Relaxed structures: Pm-3n V3Si(100) on R-3 BaSnF6(01-12)

3 cells of V3Si(100) on 2 of BaSnF6(01-12), with [010] along [01-1-1]; the film is strained by +4.4% and +4.4% in the plane and −3.2% along its normal. The learned potential PET-MAD placed the film on the substrate, for up to three pairs of terminations. DFT then relaxed up to 6 Å on each side of the interface, with the rest of the substrate held and the rest of the film rigid, and the same atoms of each slab alone.

The interface (12 Ba, 72 F, 15 Si, 12 Sn and 45 V atoms), relaxed in r2SCAN+rVV10:
156
Lattice="4.8797 0 0 0 14.64 0 0 0 44.8" pbc="T T F"
F 3.314 6.936 6.812
F 3.314 14.256 6.812
F 0.232 1.645 7.805
F 0.232 8.965 7.805
F 0.679 5.899 8.076
F 0.679 13.218 8.076
Sn 4.227 7.311 8.457
Sn 4.227 14.631 8.457
Ba 1.837 3.636 8.757
Ba 1.837 10.956 8.757
F 2.714 1.14 9.125
F 2.714 8.46 9.125
F 3.203 5.864 9.44
F 3.203 13.184 9.44
F 4.195 3.308 10.011
F 4.195 10.628 10.011
F 0.084 0.346 10.284
F 0.084 7.666 10.284
F 0.944 5.145 10.978
F 0.944 12.465 10.978
F 1.539 2.564 11.309
F 1.539 9.884 11.309
Ba 2.449 7.314 11.728
Ba 2.449 14.633 11.728
Sn 4.864 3.664 11.848
Sn 4.864 10.984 11.848
F 3.284 4.735 12.33
F 3.284 12.055 12.33
F 3.926 2.158 12.699
F 3.926 9.478 12.699
F 4.809 6.905 13.182
F 4.809 14.225 13.182
F 0.676 4.075 13.64
F 0.676 11.395 13.64
F 1.56 1.502 14.123
F 1.56 8.822 14.123
F 2.182 6.233 14.483
F 2.182 13.553 14.483
Sn 0.608 0 14.996
Ba 3.048 3.66 14.996
Sn 0.608 7.32 14.996
Ba 3.048 10.98 14.996
F 3.914 1.087 15.509
F 3.914 8.407 15.509
F 4.536 5.818 15.868
F 4.536 13.138 15.868
F 0.54 3.245 16.351
F 0.54 10.565 16.351
F 1.287 0.415 16.81
F 1.287 7.735 16.81
F 2.17 5.162 17.293
F 2.17 12.482 17.293
F 2.793 2.573 17.652
F 2.793 9.893 17.652
Ba 3.659 0 18.165
Sn 1.219 3.66 18.165
Ba 3.659 7.32 18.165
Sn 1.219 10.98 18.165
F 4.524 4.747 18.678
F 4.524 12.067 18.678
F 0.267 2.158 19.038
F 0.267 9.478 19.038
F 1.15 6.905 19.52
F 1.15 14.225 19.52
F 1.898 4.075 19.979
F 1.898 11.395 19.979
F 2.77 1.489 20.467
F 2.737 8.816 20.5
F 3.388 13.565 20.942
F 3.347 6.246 20.978
Sn 1.8 0.016 21.323
Sn 1.758 7.339 21.344
Ba 4.3 3.657 21.395
Ba 4.245 10.98 21.439
F 0.212 1.08 21.769
F 0.172 8.413 21.8
F 0.808 5.854 22.239
F 0.875 13.169 22.239
F 1.963 3.339 22.68
F 1.829 10.616 22.724
F 2.363 0.476 23.194
F 2.307 7.782 23.215
F 4.315 2.614 23.9
F 3.443 12.473 23.903
F 4.064 9.882 24.083
F 3.286 5.186 24.159
Ba 4.697 0.043 24.328
Ba 4.638 7.32 24.368
Sn 2.511 3.358 24.713
Sn 2.369 10.896 24.72
F 0.673 13.289 26.334
F 0.71 1.219 26.428
F 0.814 6.131 26.412
F 0.668 8.68 26.362
F 0.317 3.696 26.455
F 4.519 10.996 27.091
V 0.651 2.487 28.014
V 0.677 4.875 28.005
V 0.769 7.373 27.996
V 0.881 12.261 28.049
V 0.757 14.613 27.997
V 0.881 9.732 28.056
Si 2.991 3.675 28.192
Si 3.104 8.432 28.184
Si 3.096 13.564 28.178
V 3.131 10.998 28.856
V 3.125 1.279 29.075
V 3.139 6.074 29.072
Si 0.704 1.23 30.232
V 4.381 3.678 30.242
Si 0.711 6.124 30.231
V 1.856 3.678 30.346
V 1.9 8.588 30.303
V 4.42 8.583 30.256
Si 0.728 10.997 30.259
V 1.897 13.404 30.302
V 4.415 13.41 30.253
V 3.16 10.997 31.345
V 3.145 1.234 31.38
V 3.149 6.119 31.381
V 0.711 2.486 32.502
Si 3.162 3.676 32.536
V 0.711 4.866 32.501
V 0.719 7.376 32.497
Si 3.165 8.572 32.525
V 0.72 9.754 32.502
V 0.719 12.239 32.501
Si 3.163 13.42 32.524
V 0.717 14.617 32.496
V 3.151 1.235 33.635
V 3.151 6.115 33.635
V 3.151 10.995 33.635
Si 0.711 1.237 34.721
Si 0.711 6.117 34.721
Si 0.711 10.997 34.721
V 1.882 3.677 34.773
V 4.421 3.677 34.771
V 1.882 8.557 34.773
V 4.421 8.557 34.771
V 1.882 13.437 34.773
V 4.421 13.437 34.771
V 3.155 1.236 36.004
V 3.155 6.116 36.004
V 3.155 10.996 36.004
V 0.713 0.01 36.921
V 0.714 2.46 36.928
V 0.713 4.89 36.921
V 0.714 7.34 36.928
V 0.713 9.77 36.921
V 0.714 12.22 36.928
Si 3.152 3.677 37.036
Si 3.152 8.557 37.036
Si 3.152 13.437 37.036
V 3.154 1.234 37.995
V 3.154 6.114 37.995
V 3.154 10.994 37.995

The strained slab of Pm-3n V3Si(100) alone (15 Si and 45 V atoms), relaxed in r2SCAN+rVV10:
60
Lattice="4.8797 0 0 0 14.64 0 0 0 23.04" pbc="T T F"
Si 3.128 3.675 6.483
Si 3.128 8.556 6.482
Si 3.127 13.434 6.478
V 0.688 2.648 6.629
V 0.688 4.708 6.627
V 0.688 7.525 6.631
V 0.688 9.582 6.63
V 0.687 12.403 6.63
V 0.688 14.465 6.631
V 3.128 1.237 7.494
V 3.128 6.115 7.497
V 3.128 10.992 7.494
Si 0.688 1.236 8.767
V 1.898 3.676 8.765
V 4.358 3.676 8.765
Si 0.688 6.113 8.768
V 1.897 8.553 8.764
V 4.359 8.552 8.764
Si 0.688 10.992 8.767
V 1.893 13.434 8.759
V 4.362 13.434 8.759
V 3.128 1.238 9.848
V 3.128 6.114 9.844
V 3.128 10.992 9.851
V 0.688 2.482 11.002
Si 3.128 3.676 11.02
V 0.688 4.867 11.004
V 0.688 7.362 11.006
Si 3.128 8.552 11.02
V 0.688 9.746 11.002
V 0.688 12.245 11.005
Si 3.127 13.435 11.017
V 0.687 14.625 11.005
V 3.128 1.233 12.132
V 3.128 6.113 12.132
V 3.128 10.993 12.132
Si 0.688 1.235 13.217
Si 0.688 6.115 13.217
Si 0.688 10.995 13.217
V 1.859 3.676 13.269
V 4.398 3.676 13.267
V 1.859 8.556 13.269
V 4.398 8.556 13.267
V 1.859 13.436 13.269
V 4.398 13.436 13.267
V 3.131 1.234 14.5
V 3.131 6.114 14.5
V 3.131 10.994 14.5
V 0.689 0.008 15.418
V 0.69 2.458 15.424
V 0.689 4.888 15.418
V 0.69 7.338 15.424
V 0.689 9.768 15.418
V 0.69 12.218 15.424
Si 3.128 3.675 15.532
Si 3.128 8.555 15.532
Si 3.128 13.435 15.532
V 3.13 1.232 16.491
V 3.13 6.112 16.491
V 3.13 10.992 16.491

The interface (12 Ba, 72 F, 15 Si, 12 Sn and 45 V atoms), relaxed in r2SCAN+rVV10:
156
Lattice="4.8797 0 0 0 14.64 0 0 0 44.8" pbc="T T F"
F 3.314 6.936 7.095
F 3.314 14.256 7.095
F 0.232 1.645 8.088
F 0.232 8.965 8.088
F 0.679 5.899 8.358
F 0.679 13.218 8.358
Sn 4.227 7.311 8.739
Sn 4.227 14.631 8.739
Ba 1.837 3.636 9.039
Ba 1.837 10.956 9.039
F 2.714 1.14 9.407
F 2.714 8.46 9.407
F 3.203 5.864 9.722
F 3.203 13.184 9.722
F 4.195 3.308 10.293
F 4.195 10.628 10.293
F 0.084 0.346 10.566
F 0.084 7.666 10.566
F 0.944 5.145 11.261
F 0.944 12.465 11.261
F 1.539 2.564 11.591
F 1.539 9.884 11.591
Ba 2.449 7.314 12.011
Ba 2.449 14.633 12.011
Sn 4.864 3.664 12.131
Sn 4.864 10.984 12.131
F 3.284 4.735 12.613
F 3.284 12.055 12.613
F 3.926 2.158 12.982
F 3.926 9.478 12.982
F 4.809 6.905 13.465
F 4.809 14.225 13.465
F 0.676 4.075 13.923
F 0.676 11.395 13.923
F 1.56 1.502 14.406
F 1.56 8.822 14.406
F 2.182 6.233 14.765
F 2.182 13.553 14.765
Sn 0.608 0 15.278
Ba 3.048 3.66 15.278
Sn 0.608 7.32 15.278
Ba 3.048 10.98 15.278
F 3.914 1.087 15.791
F 3.914 8.407 15.791
F 4.536 5.818 16.151
F 4.536 13.138 16.151
F 0.54 3.245 16.634
F 0.54 10.565 16.634
F 1.287 0.415 17.092
F 1.287 7.735 17.092
F 2.17 5.162 17.575
F 2.17 12.482 17.575
F 2.793 2.573 17.934
F 2.793 9.893 17.934
Ba 3.659 0 18.447
Sn 1.219 3.66 18.447
Ba 3.659 7.32 18.447
Sn 1.219 10.98 18.447
F 4.524 4.747 18.96
F 4.524 12.067 18.96
F 0.267 2.158 19.32
F 0.267 9.478 19.32
F 1.15 6.905 19.803
F 1.15 14.225 19.803
F 1.898 4.075 20.261
F 1.898 11.395 20.261
F 2.775 8.826 20.714
F 2.742 1.52 20.774
F 3.402 6.247 21.101
F 3.381 13.584 21.176
Sn 1.79 0.016 21.621
Ba 4.28 3.685 21.594
Sn 1.831 7.342 21.596
Ba 4.325 10.968 21.695
F 0.222 1.109 22.135
F 0.241 8.387 22.09
F 0.92 5.822 22.475
F 0.864 13.178 22.519
F 1.773 3.202 23.045
F 1.955 10.657 23.03
F 2.492 7.824 23.381
F 2.442 0.435 23.451
F 3.398 5.181 23.785
F 3.775 12.279 24.164
F 4.288 9.784 24.277
F 4.063 2.652 24.428
Sn 2.467 3.764 24.796
Ba 4.76 7.307 24.765
Ba 4.672 14.626 24.771
Sn 2.607 10.764 24.972
F 0.902 4.815 25.279
F 1.816 13.235 25.648
F 1.78 2.099 25.715
F 2.328 7.162 25.893
F 3.244 4.582 26.465
F 4.524 9.124 27.077
V 2.002 12.523 27.432
V 2.125 6.212 27.581
V 2.011 1.659 27.741
Si 4.475 1.897 28.736
V 3.225 4.316 28.725
V 0.81 9.184 28.735
V 3.337 9.18 28.734
Si 4.492 11.834 28.664
Si 4.569 6.607 28.752
V 3.259 14.145 28.809
V 0.849 14.152 28.831
V 0.848 4.262 28.875
V 2.06 11.595 29.693
V 2.053 1.916 29.818
V 2.106 6.812 29.754
V 4.517 8.051 30.929
V 4.509 10.399 30.891
V 4.505 0.642 30.988
V 4.512 3.156 30.997
Si 2.097 4.38 31.025
V 4.522 5.516 30.992
Si 2.072 9.23 30.966
V 4.505 12.887 30.968
Si 2.066 14.06 31.039
V 2.064 1.894 32.132
V 2.066 6.787 32.132
V 2.066 11.639 32.078
Si 4.509 1.891 33.231
V 0.811 4.332 33.231
V 3.325 4.331 33.232
Si 4.509 6.771 33.231
V 0.811 9.212 33.231
V 3.325 9.211 33.232
Si 4.509 11.652 33.231
V 0.811 14.092 33.231
V 3.325 14.091 33.232
V 2.069 1.893 34.384
V 2.069 6.773 34.384
V 2.069 11.653 34.384
V 4.505 0.646 35.446
V 4.505 3.138 35.44
V 4.505 5.526 35.446
V 4.505 8.018 35.44
V 4.505 10.406 35.446
V 4.505 12.898 35.44
Si 2.063 4.332 35.492
Si 2.063 9.212 35.492
Si 2.063 14.092 35.492
V 2.069 1.895 36.708
V 2.069 6.775 36.708
V 2.069 11.655 36.708
V 0.686 4.349 37.642
V 3.446 4.334 37.64
V 0.686 9.229 37.642
V 3.446 9.214 37.64
V 0.686 14.109 37.642
V 3.446 14.094 37.64
Si 4.51 1.901 37.682
Si 4.51 6.781 37.682
Si 4.51 11.661 37.682

The strained slab of Pm-3n V3Si(100) alone (15 Si and 45 V atoms), relaxed in r2SCAN+rVV10:
60
Lattice="4.8797 0 0 0 14.64 0 0 0 23.04" pbc="T T F"
V 2.101 1.915 6.503
V 2.102 6.795 6.503
V 2.102 11.674 6.503
Si 4.541 1.915 7.477
Si 4.541 6.795 7.477
Si 4.541 11.675 7.477
V 0.889 4.354 7.61
V 3.314 4.355 7.61
V 0.889 9.235 7.61
V 3.314 9.235 7.61
V 0.889 14.115 7.61
V 3.314 14.115 7.61
V 2.101 1.914 8.545
V 2.101 6.794 8.544
V 2.101 11.674 8.544
V 4.541 0.642 9.752
V 4.541 3.186 9.752
Si 2.101 4.354 9.829
V 4.541 5.522 9.752
V 4.541 8.066 9.752
Si 2.101 9.234 9.829
V 4.541 10.402 9.752
V 4.541 12.946 9.752
Si 2.101 14.114 9.829
V 2.102 1.915 10.945
V 2.102 6.795 10.945
V 2.102 11.675 10.945
Si 4.542 1.913 12.033
V 0.844 4.353 12.033
V 3.358 4.353 12.033
Si 4.542 6.793 12.033
V 0.844 9.233 12.033
V 3.358 9.233 12.033
Si 4.542 11.673 12.033
V 0.844 14.113 12.033
V 3.358 14.112 12.033
V 2.102 1.915 13.186
V 2.102 6.795 13.186
V 2.102 11.675 13.186
V 4.538 0.668 14.248
V 4.538 3.159 14.242
V 4.538 5.547 14.248
V 4.538 8.039 14.242
V 4.538 10.428 14.248
V 4.538 12.919 14.242
Si 2.096 4.353 14.294
Si 2.096 9.233 14.294
Si 2.096 14.113 14.294
V 2.102 1.916 15.509
V 2.102 6.796 15.509
V 2.102 11.676 15.509
V 0.719 4.371 16.443
V 3.478 4.356 16.441
V 3.478 9.236 16.441
V 0.719 9.251 16.443
V 0.719 14.131 16.443
V 3.478 14.116 16.441
Si 4.543 1.923 16.484
Si 4.543 6.803 16.484
Si 4.543 11.683 16.484
